Relaxed surfaces of Cr2B5 (P-3m1)

Miller indices refer to the conventional cell with roughly a = 2.9 Å, c = 14.4 Å. A slab's termination, or an adsorbate's site, needn't be the most stable one. Unless it was free, the lattice is the bulk crystal's, which may come from another functional.

A (10-12) slab (60 B and 24 Cr atoms), relaxed in r2SCAN:
84
Lattice="2.9059 0 0 0 15.2668 0 0 0 28.6955" pbc="T T F"
B 1.453 3.246 7.429
Cr 0 4.804 7.37
B 0 2.756 7.995
B 0 6.902 7.967
B 1.453 14.474 8.19
B 1.453 5.968 8.402
Cr 0 12.959 8.377
B 0 8.473 8.494
B 1.453 11.454 8.464
Cr 1.453 1.354 8.688
B 0 15.024 8.786
B 1.453 7.562 8.967
B 0 10.915 9.029
Cr 1.453 4.055 9.575
Cr 1.453 9.511 9.671
B 0 2.451 9.807
B 1.453 6.034 10.261
B 0 13.85 10.282
B 1.453 2.153 10.631
Cr 1.453 12.198 10.599
B 0 5.081 10.792
B 1.453 7.652 10.806
B 0 10.637 10.845
Cr 0 0.568 11.002
B 0 6.69 11.345
B 1.453 14.179 11.287
B 1.453 10.332 11.678
Cr 0 3.232 11.915
Cr 0 8.701 12.027
B 1.453 1.607 12.232
B 0 5.234 12.624
B 1.453 13.026 12.649
B 0 1.312 13.021
Cr 0 11.376 12.95
B 1.453 4.254 13.161
B 0 6.846 13.168
B 1.453 9.794 13.282
Cr 1.453 14.989 13.362
B 1.453 5.863 13.71
B 0 13.338 13.662
B 0 9.504 14.08
Cr 1.453 2.39 14.295
Cr 1.453 7.874 14.401
B 0 0.761 14.617
B 1.453 4.402 14.987
B 0 12.193 15.034
Cr 1.453 10.542 15.335
B 1.453 0.47 15.415
B 0 3.419 15.529
B 1.453 6.01 15.535
B 0 8.952 15.675
Cr 0 14.155 15.747
B 1.453 12.505 16.047
B 0 5.03 16.073
B 1.453 8.657 16.465
Cr 0 1.564 16.669
Cr 0 7.032 16.782
B 1.453 15.199 17.018
B 0 3.574 17.352
B 1.453 11.352 17.41
Cr 0 9.696 17.695
B 1.453 2.613 17.891
B 0 5.183 17.905
B 0 14.895 17.852
B 1.453 8.111 18.066
Cr 1.453 13.333 18.097
B 1.453 4.23 18.436
B 0 11.681 18.414
B 0 7.813 18.89
Cr 1.453 0.753 19.026
Cr 1.453 6.209 19.122
B 1.453 2.702 19.73
B 0 14.617 19.668
B 0 10.507 19.911
Cr 1.453 8.91 20.009
B 0 1.791 20.203
B 1.453 14.078 20.233
B 1.453 4.296 20.294
Cr 0 12.572 20.319
B 1.453 11.057 20.507
B 0 3.362 20.73
B 0 7.508 20.702
Cr 0 5.46 21.327
B 1.453 7.018 21.268

A (10-11) slab (100 B and 40 Cr atoms), relaxed in r2SCAN with the first 56 atoms held:
140
Lattice="5.8208 0 0 1.4549 14.6259 0 0 0 27.8254" pbc="T T F"
Cr 2.927 3.085 11.52
Cr 5.837 3.085 11.52
B 2.926 13.349 11.609
B 5.837 13.349 11.609
B 1.472 9.773 11.837
B 4.383 9.773 11.837
B 2.927 5.188 11.888
B 5.838 5.188 11.888
B 1.472 1.535 12.101
B 4.382 1.535 12.101
B 2.927 6.857 12.179
B 5.838 6.857 12.179
B 1.474 4.304 12.585
B 4.384 4.304 12.585
B 2.929 9.627 12.663
B 5.839 9.627 12.663
B 2.929 1.389 12.927
B 5.839 1.389 12.927
B 1.474 5.974 12.877
B 4.384 5.974 12.877
Cr 1.474 8.077 13.244
Cr 4.385 8.077 13.244
B 2.93 12.439 13.155
B 5.84 12.439 13.155
Cr 2.93 14.496 13.514
Cr 5.84 14.496 13.514
Cr 1.475 10.859 13.731
Cr 4.386 10.859 13.731
Cr 1.476 2.652 14
Cr 4.386 2.652 14
B 1.475 12.916 14.09
B 4.386 12.916 14.09
B 2.932 9.34 14.317
B 5.842 9.34 14.317
B 1.477 4.755 14.368
B 4.387 4.755 14.368
B 2.932 1.102 14.581
B 5.842 1.102 14.581
B 1.476 6.424 14.659
B 4.387 6.424 14.659
B 2.933 3.871 15.066
B 5.844 3.871 15.066
B 1.478 9.194 15.144
B 4.389 9.194 15.144
B 1.478 0.956 15.408
B 4.388 0.956 15.408
B 2.933 5.541 15.357
B 5.844 5.541 15.357
B 1.479 12.006 15.635
B 4.389 12.006 15.635
Cr 2.934 7.644 15.725
Cr 5.844 7.644 15.725
Cr 1.479 14.063 15.994
Cr 4.389 14.063 15.994
Cr 2.935 10.426 16.211
Cr 5.845 10.426 16.211
B 1.471 2.322 7.302
B 4.381 2.322 7.302
B 2.926 2.235 7.83
B 5.836 2.235 7.829
B 2.928 13.127 8.511
B 5.839 13.127 8.511
Cr 1.469 0.708 8.685
Cr 4.38 0.708 8.685
Cr 1.468 11.657 8.955
Cr 4.378 11.657 8.955
B 1.472 13.769 8.985
B 4.382 13.769 8.986
Cr 1.472 3.51 9.136
Cr 4.383 3.51 9.136
B 2.926 10.194 9.304
B 5.836 10.194 9.304
B 1.472 5.658 9.499
B 4.383 5.657 9.499
B 2.927 1.966 9.592
B 5.837 1.966 9.592
B 1.472 7.297 9.805
B 4.382 7.296 9.805
B 2.928 4.789 10.038
B 5.838 4.789 10.038
B 1.471 9.79 9.98
B 4.382 9.79 9.98
B 1.472 1.822 10.446
B 4.382 1.822 10.446
B 2.927 6.45 10.39
B 5.838 6.45 10.39
B 1.472 12.856 10.688
B 4.382 12.856 10.688
Cr 2.927 8.493 10.822
Cr 5.838 8.492 10.822
Cr 2.926 0.305 11.071
Cr 5.836 0.305 11.071
Cr 2.928 11.275 11.29
Cr 5.838 11.275 11.29
Cr 2.936 2.231 16.473
Cr 5.846 2.231 16.473
B 2.934 12.472 16.57
B 5.845 12.472 16.57
B 2.936 4.327 16.831
B 5.846 4.327 16.831
B 1.477 8.903 16.803
B 4.388 8.903 16.803
B 1.478 0.693 17.098
B 4.388 0.692 17.097
B 2.935 6.007 17.13
B 5.845 6.007 17.13
B 1.481 3.48 17.523
B 4.391 3.48 17.523
B 2.933 8.75 17.663
B 5.843 8.75 17.663
B 1.482 5.159 17.803
B 4.392 5.159 17.803
B 2.934 0.546 18.026
B 5.844 0.547 18.026
Cr 1.477 7.218 18.164
Cr 4.387 7.218 18.164
B 2.935 11.559 18.221
B 5.845 11.559 18.22
Cr 2.938 13.631 18.367
Cr 5.849 13.631 18.367
Cr 1.481 10.008 18.582
Cr 4.391 10.008 18.582
B 1.476 12.17 18.769
B 4.387 12.17 18.769
Cr 1.473 1.893 18.884
Cr 4.383 1.893 18.884
B 1.487 3.894 19.334
B 4.398 3.894 19.334
B 2.935 8.758 19.504
B 5.846 8.758 19.504
B 1.486 5.559 19.637
B 4.396 5.559 19.636
B 2.943 3.064 19.917
B 5.853 3.064 19.917
B 1.482 8.392 20.127
B 4.393 8.392 20.127
B 2.941 4.704 20.174
B 5.851 4.705 20.174
Cr 2.949 6.856 20.442
Cr 5.859 6.856 20.442
